Relaxed structures from a DFT study of the coincidence interface of NiAl(110) with two sheets of graphene

They can include metastable forms and reference structures, such as a clean host or a free molecule. Learned potentials proposed many of the starting structures, and made any amorphous part.

A slab (Al54C80Ni54), relaxed in r2SCAN+rVV10 with the first 58 atoms held:
188
Lattice="8.5725 0 0 0 12.1234 0 0 0 30.1716" pbc="T T F"
C 2.044 1.199 9.846
C 3.47 1.199 9.845
C 6.331 1.199 9.847
C 7.756 1.199 9.847
C 1.327 2.412 9.847
C 4.187 2.412 9.845
C 5.613 2.412 9.844
C 8.474 2.412 9.847
C 2.045 3.624 9.845
C 3.47 3.624 9.842
C 6.331 3.624 9.842
C 7.756 3.624 9.845
C 1.327 4.836 9.843
C 4.188 4.836 9.841
C 5.613 4.836 9.843
C 8.474 4.836 9.844
C 2.044 6.049 9.842
C 3.47 6.049 9.843
C 6.331 6.049 9.845
C 7.757 6.049 9.843
C 1.327 7.261 9.843
C 4.188 7.262 9.841
C 5.613 7.262 9.843
C 8.474 7.261 9.844
C 2.045 8.473 9.845
C 3.47 8.473 9.842
C 6.331 8.473 9.842
C 7.756 8.473 9.845
C 1.327 9.686 9.847
C 4.187 9.686 9.845
C 5.613 9.685 9.844
C 8.474 9.686 9.847
C 2.044 10.899 9.846
C 3.47 10.899 9.845
C 6.331 10.898 9.847
C 7.756 10.898 9.847
C 1.327 12.11 9.845
C 4.188 12.11 9.845
C 5.613 12.11 9.847
C 8.474 12.11 9.848
Al 0.838 2.009 13.399
Al 3.696 2.007 13.399
Al 6.552 2.006 13.401
Al 0.839 6.049 13.403
Al 3.695 6.049 13.397
Al 6.553 6.049 13.397
Al 0.838 10.088 13.399
Al 3.696 10.09 13.399
Al 6.552 10.091 13.401
Ni 2.267 4.027 13.578
Ni 5.124 4.03 13.58
Ni 7.98 4.028 13.577
Ni 2.267 8.07 13.578
Ni 5.124 8.068 13.58
Ni 7.98 8.07 13.577
Ni 2.263 12.11 13.58
Ni 5.123 12.11 13.579
Ni 7.985 12.11 13.578
C 0.52 1.125 6.484
C 3.381 1.125 6.484
C 4.806 1.126 6.484
C 7.667 1.126 6.484
C 1.238 2.338 6.484
C 2.663 2.338 6.484
C 5.524 2.338 6.484
C 6.95 2.338 6.484
C 0.52 3.55 6.483
C 3.381 3.55 6.483
C 4.806 3.55 6.483
C 7.667 3.55 6.483
C 1.238 4.762 6.482
C 2.663 4.762 6.482
C 5.524 4.763 6.482
C 6.95 4.763 6.482
C 0.52 5.975 6.482
C 3.381 5.975 6.482
C 4.806 5.975 6.482
C 7.667 5.975 6.482
C 1.238 7.187 6.482
C 2.663 7.187 6.482
C 5.524 7.187 6.482
C 6.949 7.187 6.482
C 0.52 8.399 6.483
C 3.381 8.4 6.483
C 4.806 8.399 6.483
C 7.667 8.399 6.483
C 1.238 9.612 6.484
C 2.663 9.612 6.483
C 5.524 9.612 6.484
C 6.949 9.612 6.484
C 0.52 10.824 6.484
C 3.381 10.824 6.484
C 4.806 10.824 6.484
C 7.667 10.824 6.484
C 1.238 12.037 6.484
C 2.663 12.037 6.484
C 5.524 12.037 6.485
C 6.949 12.036 6.484
Ni 2.266 2.007 15.518
Ni 5.124 2.007 15.518
Ni 7.982 2.007 15.518
Al 0.837 4.028 15.492
Al 3.695 4.028 15.493
Al 6.553 4.028 15.493
Ni 2.267 6.048 15.518
Ni 5.124 6.048 15.518
Ni 7.981 6.048 15.518
Al 0.837 8.069 15.492
Al 3.695 8.069 15.493
Al 6.553 8.069 15.493
Ni 2.266 10.089 15.518
Ni 5.124 10.089 15.518
Ni 7.982 10.089 15.518
Al 0.837 12.11 15.494
Al 3.695 12.11 15.493
Al 6.553 12.11 15.492
Al 0.838 2.007 17.529
Al 3.695 2.007 17.529
Al 6.553 2.007 17.529
Ni 2.266 4.027 17.509
Ni 5.124 4.027 17.509
Ni 7.982 4.027 17.509
Al 0.838 6.048 17.529
Al 3.695 6.048 17.529
Al 6.553 6.048 17.529
Ni 2.266 8.068 17.509
Ni 5.124 8.068 17.509
Ni 7.982 8.068 17.509
Al 0.838 10.089 17.529
Al 3.695 10.089 17.529
Al 6.553 10.089 17.529
Ni 2.267 12.11 17.509
Ni 5.124 12.109 17.509
Ni 7.981 12.109 17.51
Al 0.838 4.027 19.541
Al 3.695 4.027 19.541
Al 6.553 4.027 19.541
Al 0.838 8.068 19.541
Al 3.695 8.068 19.541
Al 6.553 8.068 19.541
Al 0.838 12.109 19.541
Al 3.695 12.109 19.541
Al 6.553 12.109 19.541
Ni 2.267 2.006 19.56
Ni 5.124 2.006 19.56
Ni 7.981 2.006 19.56
Ni 2.266 6.047 19.559
Ni 5.124 6.047 19.559
Ni 7.982 6.047 19.559
Ni 2.266 10.088 19.56
Ni 5.124 10.088 19.559
Ni 7.981 10.088 19.56
Al 0.838 2.006 21.575
Al 3.695 2.006 21.575
Al 6.553 2.006 21.575
Ni 2.266 4.026 21.553
Ni 5.124 4.026 21.554
Ni 7.981 4.026 21.554
Al 0.838 6.047 21.575
Al 3.695 6.047 21.575
Al 6.553 6.047 21.575
Ni 2.266 8.067 21.554
Ni 5.124 8.067 21.554
Ni 7.981 8.067 21.554
Al 0.838 10.088 21.575
Al 3.695 10.088 21.575
Al 6.553 10.088 21.575
Ni 2.266 12.108 21.554
Ni 5.124 12.108 21.554
Ni 7.981 12.108 21.554
Ni 2.266 2.005 23.485
Ni 5.124 2.006 23.485
Ni 7.981 2.005 23.485
Ni 2.267 6.047 23.485
Ni 5.124 6.047 23.485
Ni 7.981 6.047 23.485
Ni 2.266 10.088 23.485
Ni 5.124 10.088 23.485
Ni 7.981 10.088 23.485
Al 0.838 4.026 23.678
Al 3.695 4.026 23.678
Al 6.553 4.026 23.678
Al 0.838 8.067 23.678
Al 3.695 8.067 23.678
Al 6.553 8.067 23.678
Al 0.838 12.108 23.678
Al 3.695 12.108 23.678
Al 6.553 12.108 23.678

A slab (Al54C80Ni54), relaxed in r2SCAN+rVV10 with the first 58 atoms held:
188
Lattice="8.5725 0 0 0 12.1234 0 0 0 31.8064" pbc="T T F"
C 2.044 1.199 13.576
C 3.47 1.199 13.575
C 6.331 1.199 13.577
C 7.756 1.199 13.577
C 1.327 2.412 13.577
C 4.187 2.412 13.575
C 5.613 2.412 13.574
C 8.474 2.412 13.577
C 2.045 3.624 13.574
C 3.47 3.624 13.571
C 6.331 3.624 13.572
C 7.756 3.624 13.575
C 1.327 4.836 13.572
C 4.188 4.836 13.571
C 5.613 4.836 13.572
C 8.474 4.836 13.574
C 2.044 6.049 13.571
C 3.47 6.049 13.573
C 6.331 6.049 13.575
C 7.757 6.049 13.573
C 1.327 7.261 13.572
C 4.188 7.262 13.571
C 5.613 7.262 13.572
C 8.474 7.261 13.574
C 2.045 8.473 13.574
C 3.47 8.473 13.571
C 6.331 8.473 13.572
C 7.756 8.473 13.575
C 1.327 9.686 13.577
C 4.187 9.686 13.575
C 5.613 9.685 13.574
C 8.474 9.686 13.577
C 2.044 10.899 13.576
C 3.47 10.899 13.575
C 6.331 10.898 13.577
C 7.756 10.898 13.577
C 1.327 12.11 13.575
C 4.188 12.11 13.575
C 5.613 12.11 13.577
C 8.474 12.11 13.577
Al 0.838 2.009 17.129
Al 3.696 2.007 17.129
Al 6.552 2.006 17.131
Al 0.839 6.049 17.133
Al 3.695 6.049 17.127
Al 6.553 6.049 17.127
Al 0.838 10.088 17.129
Al 3.696 10.09 17.129
Al 6.552 10.091 17.131
Ni 2.267 4.027 17.308
Ni 5.124 4.03 17.309
Ni 7.98 4.028 17.307
Ni 2.267 8.07 17.308
Ni 5.124 8.068 17.309
Ni 7.98 8.07 17.307
Ni 2.263 12.11 17.31
Ni 5.123 12.11 17.309
Ni 7.985 12.11 17.308
Al 1.935 0.004 6.663
Al 4.791 0.004 6.666
Al 7.649 0.005 6.678
Ni 0.504 2.025 6.727
Ni 3.363 2.027 6.719
Ni 6.22 2.024 6.724
Al 1.934 4.044 6.673
Al 4.792 4.045 6.672
Al 7.649 4.048 6.662
Ni 0.509 6.066 6.726
Ni 3.362 6.066 6.722
Ni 6.217 6.067 6.723
Al 1.934 8.089 6.671
Al 4.792 8.088 6.671
Al 7.649 8.084 6.664
Ni 0.503 10.108 6.728
Ni 3.363 10.106 6.718
Ni 6.221 10.108 6.725
C 2.781 0.053 10.229
C 4.207 0.053 10.23
C 7.068 0.053 10.22
C 8.493 0.053 10.22
C 0.639 1.265 10.219
C 2.064 1.265 10.225
C 4.925 1.265 10.227
C 6.35 1.265 10.221
C 2.782 2.477 10.225
C 4.207 2.477 10.227
C 7.068 2.477 10.22
C 8.493 2.477 10.218
C 0.638 3.69 10.221
C 2.064 3.69 10.223
C 4.924 3.69 10.226
C 6.35 3.69 10.223
C 2.781 4.902 10.225
C 4.207 4.902 10.227
C 7.068 4.902 10.218
C 8.493 4.902 10.217
C 0.639 6.114 10.215
C 2.064 6.114 10.224
C 4.925 6.114 10.225
C 6.35 6.114 10.217
C 2.781 7.326 10.226
C 4.207 7.327 10.227
C 7.068 7.327 10.218
C 8.493 7.327 10.217
C 0.638 8.539 10.22
C 2.064 8.539 10.223
C 4.924 8.539 10.226
C 6.35 8.539 10.223
C 2.782 9.752 10.224
C 4.207 9.752 10.226
C 7.068 9.752 10.22
C 8.493 9.752 10.218
C 0.638 10.964 10.219
C 2.064 10.964 10.225
C 4.924 10.964 10.227
C 6.35 10.963 10.222
Ni 2.266 2.008 19.247
Ni 5.124 2.007 19.248
Ni 7.982 2.008 19.248
Al 0.837 4.028 19.22
Al 3.695 4.028 19.221
Al 6.553 4.028 19.221
Ni 2.267 6.049 19.247
Ni 5.124 6.049 19.247
Ni 7.981 6.049 19.247
Al 0.837 8.069 19.22
Al 3.695 8.069 19.221
Al 6.553 8.069 19.221
Ni 2.266 10.09 19.247
Ni 5.124 10.09 19.248
Ni 7.982 10.09 19.248
Al 0.837 12.11 19.222
Al 3.695 12.11 19.221
Al 6.553 12.11 19.22
Ni 2.266 4.028 21.248
Ni 5.124 4.028 21.249
Ni 7.982 4.028 21.248
Al 0.838 6.049 21.25
Ni 2.266 8.069 21.248
Ni 5.124 8.069 21.249
Ni 7.982 8.069 21.248
Ni 2.267 12.11 21.249
Ni 5.124 12.11 21.248
Ni 7.981 12.11 21.249
Al 0.838 2.008 21.251
Al 3.695 2.008 21.251
Al 6.553 2.008 21.25
Al 3.695 6.049 21.25
Al 6.553 6.049 21.25
Al 0.838 10.09 21.251
Al 3.695 10.09 21.251
Al 6.553 10.09 21.25
Ni 2.266 2.008 23.255
Ni 5.124 2.008 23.255
Ni 7.981 2.008 23.255
Al 0.838 4.028 23.276
Al 3.695 4.028 23.276
Al 6.553 4.028 23.276
Ni 2.266 6.049 23.254
Ni 5.124 6.049 23.254
Ni 7.982 6.049 23.254
Al 0.838 8.069 23.276
Al 3.695 8.069 23.276
Al 6.553 8.069 23.276
Ni 2.266 10.09 23.255
Ni 5.124 10.09 23.255
Ni 7.981 10.09 23.255
Al 0.838 12.11 23.277
Al 3.695 12.11 23.276
Al 6.553 12.11 23.276
Ni 2.266 4.028 25.185
Ni 5.124 4.028 25.185
Ni 7.981 4.028 25.185
Ni 2.266 8.069 25.185
Ni 5.124 8.069 25.185
Ni 7.981 8.069 25.185
Ni 2.266 12.11 25.185
Ni 5.124 12.11 25.185
Ni 7.981 12.11 25.185
Al 0.838 2.008 25.378
Al 3.695 2.008 25.378
Al 6.553 2.008 25.378
Al 0.838 6.049 25.378
Al 3.695 6.049 25.378
Al 6.553 6.049 25.378
Al 0.838 10.09 25.378
Al 3.695 10.09 25.378
Al 6.553 10.09 25.378
